Relaxed structures from a DFT study of an O vacancy in a stack of monoclinic HfO2(001) between Ti3AlC(001) electrodes

They can include metastable forms and reference structures, such as a clean host or a free molecule. Learned potentials proposed many of the starting structures, and made any amorphous part.

A periodic cell (Al24C16Hf60O119Ti56, net moment 1.7 μB), relaxed in HSE06:
275
Lattice="11.465 0 0 0.1213 11.555 0 -0.1703 -0.0264 27.0617" pbc="T T T"
Al 5.249 0.045 0.029
Ti 5.617 3.127 0.009
Al 8.39 8.832 0.034
Al 10.986 0.023 0.06
Ti 2.592 6.081 0.053
Al 8.275 3.107 0.226
Al 5.418 5.799 0.236
Al 2.542 8.816 0.185
Ti 1.065 1.584 1.831
Ti 6.862 10.225 1.824
Ti 3.893 1.578 1.86
Ti 1.099 4.427 1.875
Ti 9.718 7.315 1.939
C 2.449 0.123 1.995
C 8.197 0.11 2.042
Ti 6.741 1.524 2.007
Ti 9.657 1.546 2.043
Ti 3.909 4.407 2.038
Ti 1.06 7.283 2.049
Ti 6.896 7.377 2.002
C 5.419 8.77 2.014
C 11.156 8.779 2.046
Ti 9.705 10.2 1.987
Ti 4.037 10.255 2.021
C 5.365 3.003 2.085
C 11.098 2.997 2.05
Ti 9.728 4.484 2.111
C 2.527 5.884 2.101
C 8.271 5.89 2.089
Ti 3.988 7.313 2.142
Ti 1.123 10.24 2.074
Ti 6.814 4.461 2.228
Ti 8.102 0.029 4.104
Al 5.327 0.11 4.115
Al 11.06 0.134 4.091
Ti 2.528 0.228 4.079
Al 2.49 2.994 4.126
Ti 11.213 3.055 4.137
Ti 11.064 8.689 4.126
Al 2.561 8.768 4.114
Al 8.284 8.772 4.132
Ti 5.525 8.869 4.11
Ti 5.256 2.901 4.154
Al 8.246 2.981 4.15
Ti 2.431 5.77 4.166
Al 5.394 5.897 4.171
Al 11.127 5.879 4.168
Ti 8.35 5.98 4.208
Ti 1.127 10.223 6.042
Ti 9.657 1.533 6.141
Ti 3.978 7.334 6.147
C 2.461 0.113 6.164
C 8.197 0.1 6.181
C 5.381 2.985 6.225
C 11.086 2.999 6.224
Ti 6.829 4.428 6.17
C 5.424 8.777 6.184
C 11.147 8.771 6.223
Ti 9.698 10.182 6.175
Ti 4.055 10.274 6.194
Ti 6.719 1.477 6.269
Ti 1.088 1.601 6.264
Ti 3.908 4.402 6.266
Ti 9.721 4.486 6.293
C 2.53 5.888 6.263
Ti 1.058 7.287 6.271
Ti 6.884 7.364 6.297
Ti 3.911 1.551 6.381
Ti 1.083 4.435 6.446
C 8.252 5.894 6.353
Ti 9.699 7.338 6.423
Ti 6.87 10.21 6.364
Al 8.244 2.912 8.041
Al 2.556 8.884 8.004
Al 11.037 0.035 8.056
Al 5.386 5.844 8.114
Ti 2.257 -0.007 8.259
Al 5.3 0.076 8.345
Ti 8.283 0.167 8.28
Al 2.571 3.061 8.271
Ti 5.306 3.114 8.322
Al 11.097 5.875 8.255
Ti 5.36 8.593 8.252
Ti 11.321 8.963 8.333
Ti 11.088 2.761 8.355
Ti 2.643 6.146 8.407
Al 8.387 8.93 8.398
Ti 8.268 5.537 8.528
O 3.549 3.235 9.909
O 2.458 0.726 9.995
O 10.377 5.841 9.976
O 8.055 0.955 10.139
O 5.772 8.283 10.115
O 0.22 2.362 10.307
O 11.282 8.59 10.253
O 5.272 11.445 10.301
O 2.549 6.718 10.423
O 7.583 4.825 10.516
Hf 6.423 6.438 10.88
Hf 1.813 8.53 10.867
Hf 4.074 1.567 10.962
Hf 10.957 4.11 10.964
Hf 7.745 2.852 11.103
Hf 8.828 10.956 11.091
Hf 0.853 0.638 11.226
Hf 3.21 4.951 11.204
Hf 10.147 7.354 11.35
Hf 5.441 9.76 11.389
O 5.827 2.482 11.568
O 10.402 0.1 11.731
O 1.238 4.678 11.707
O 8.138 7.224 11.671
O 3.497 9.379 11.681
O 9.605 3.099 12.142
O 5.099 5.379 12.073
O 7.361 10.044 12.242
O 2.749 0.765 12.412
O 0.562 7.604 12.396
O 3.543 3.181 12.541
O 1.251 10.164 12.466
O 10.416 5.575 12.59
O 8.117 0.898 12.65
O 5.864 7.845 12.651
O 9.721 8.75 12.903
O 0.485 1.671 13.021
O 7.391 3.871 13.076
O 2.881 6.072 13.109
O 5.111 10.827 13.168
Hf 5.415 3.538 13.448
Hf 9.973 1.235 13.511
Hf 0.887 5.833 13.544
Hf 7.74 8.195 13.506
Hf 3.087 10.461 13.513
Hf 9.092 4.557 13.901
Hf 4.547 6.846 13.925
Hf 0.016 9.177 13.893
Hf 6.9 11.512 13.94
Hf 2.246 2.226 13.956
O 5.82 1.731 14.274
O 1.303 4.008 14.328
O 3.595 8.631 14.3
O 10.587 11.006 14.337
O 8.289 6.42 14.351
O 9.998 2.884 14.839
O 5.433 5.15 14.822
O 0.915 7.476 14.929
O 7.797 9.817 14.874
O 3.106 0.515 14.961
O 8.489 0.803 15.195
O 3.902 3.1 15.17
O 10.835 5.418 15.184
O 6.298 7.731 15.219
O 1.669 10.035 15.158
O 10.351 8.813 15.671
O 1.149 1.9 15.756
O 8.113 4.293 15.758
O 3.561 6.569 15.798
O 5.913 11.211 15.805
Hf 4.789 1.422 16.136
Hf 0.251 3.733 16.128
Hf 2.584 8.34 16.142
Hf 9.491 10.663 16.121
Hf 7.229 6.096 16.177
Hf 8.542 2.441 16.534
Hf 3.999 4.73 16.542
Hf 10.866 7.043 16.547
Hf 1.642 0.103 16.578
Hf 6.33 9.374 16.56
O 6.532 2.174 16.893
O 1.983 4.466 16.907
O 4.325 9.088 16.919
O 11.225 11.315 16.953
O 10.425 2.711 17.47
O 5.889 5.038 17.509
O 1.302 7.329 17.534
O 8.219 9.66 17.524
O 3.541 0.394 17.551
O 8.837 0.562 17.775
O 4.267 2.85 17.773
O 11.183 5.183 17.793
O 6.69 7.451 17.803
O 2.065 9.777 17.824
O 10.503 8.076 18.341
O 1.272 1.111 18.397
O 8.17 3.465 18.366
O 3.632 5.7 18.425
O 5.957 10.332 18.422
Hf 10.723 0.834 18.74
Hf 6.166 3.155 18.731
Hf 1.621 5.452 18.754
Hf 8.525 7.784 18.785
Hf 3.958 10.068 18.783
Hf 3.014 1.817 19.185
Hf 9.884 4.192 19.151
Hf 5.365 6.463 19.198
Hf 0.775 8.748 19.192
Hf 7.694 11.091 19.179
O 6.632 1.339 19.535
O 2.014 3.587 19.507
O 4.37 8.231 19.548
O 11.351 10.576 19.601
O 9.041 6.027 19.655
O 10.77 2.504 20.044
O 1.674 7.082 20.135
O 3.894 0.136 20.155
O 6.277 4.772 20.169
O 8.585 9.421 20.162
O 9.267 0.411 20.363
O 4.699 2.732 20.352
O 0.146 5.032 20.439
O 7.021 7.351 20.426
O 2.472 9.633 20.532
O 8.807 3.861 20.954
O 4.366 6.167 21.049
O 11.144 8.408 20.995
O 6.648 10.804 21.005
O 1.96 1.483 21.065
Hf 5.541 1.009 21.345
Hf 1.008 3.309 21.33
Hf 7.922 5.659 21.446
Hf 3.409 7.937 21.429
Hf 10.291 10.281 21.39
Hf 9.235 2.052 21.719
Hf 4.859 4.319 21.804
Hf 0.229 6.641 21.825
Hf 7.108 8.997 21.835
Hf 2.479 11.23 21.913
O 2.809 3.948 22.115
O 7.283 1.648 22.234
O 5.092 8.734 22.219
O 0.517 10.901 22.357
O 11.124 2.313 22.535
O 9.73 5.985 22.504
O 2.104 6.867 22.676
O 4.244 0.035 22.784
O 6.68 4.658 22.84
O 9.067 9.233 22.768
O 9.567 0.228 22.931
O 5.036 2.453 22.909
O 7.435 7.198 22.971
O 0.56 4.73 23.11
O 2.847 9.336 23.302
O 8.86 3.141 23.581
O 11.326 7.761 23.614
O 4.431 5.329 23.657
O 6.782 10.085 23.666
O 1.945 0.71 23.841
Hf -0.063 0.819 23.948
Hf 2.496 4.883 23.922
Hf 6.974 2.54 24.11
Hf 9.312 7.375 24.077
Hf 4.807 9.792 24.107
Hf 10.374 4.207 24.268
Hf 3.767 1.58 24.351
Hf 6.125 6.205 24.44
Hf 8.654 10.677 24.378
Hf 1.614 8.134 24.499
O 5.327 8.004 24.9
O 7.622 0.81 24.977
O 2.653 3.218 25.015
O 11.157 2.539 25.081
O 8.102 6.083 25.089
O 2.225 6.384 25.194
O 5.351 2.377 25.323
O 10.575 11.229 25.299
O 9.001 8.875 25.407
O 4.318 11.438 25.407
Al 10.86 5.799 26.933
Ti 5.172 8.507 26.939
Ti 2.499 11.485 26.94
Ti 7.895 0.374 27.008
Al 2.401 3.029 26.956
Ti 10.876 3.009 26.973
Ti 7.941 5.701 27.016
Ti 11.062 8.721 27.027
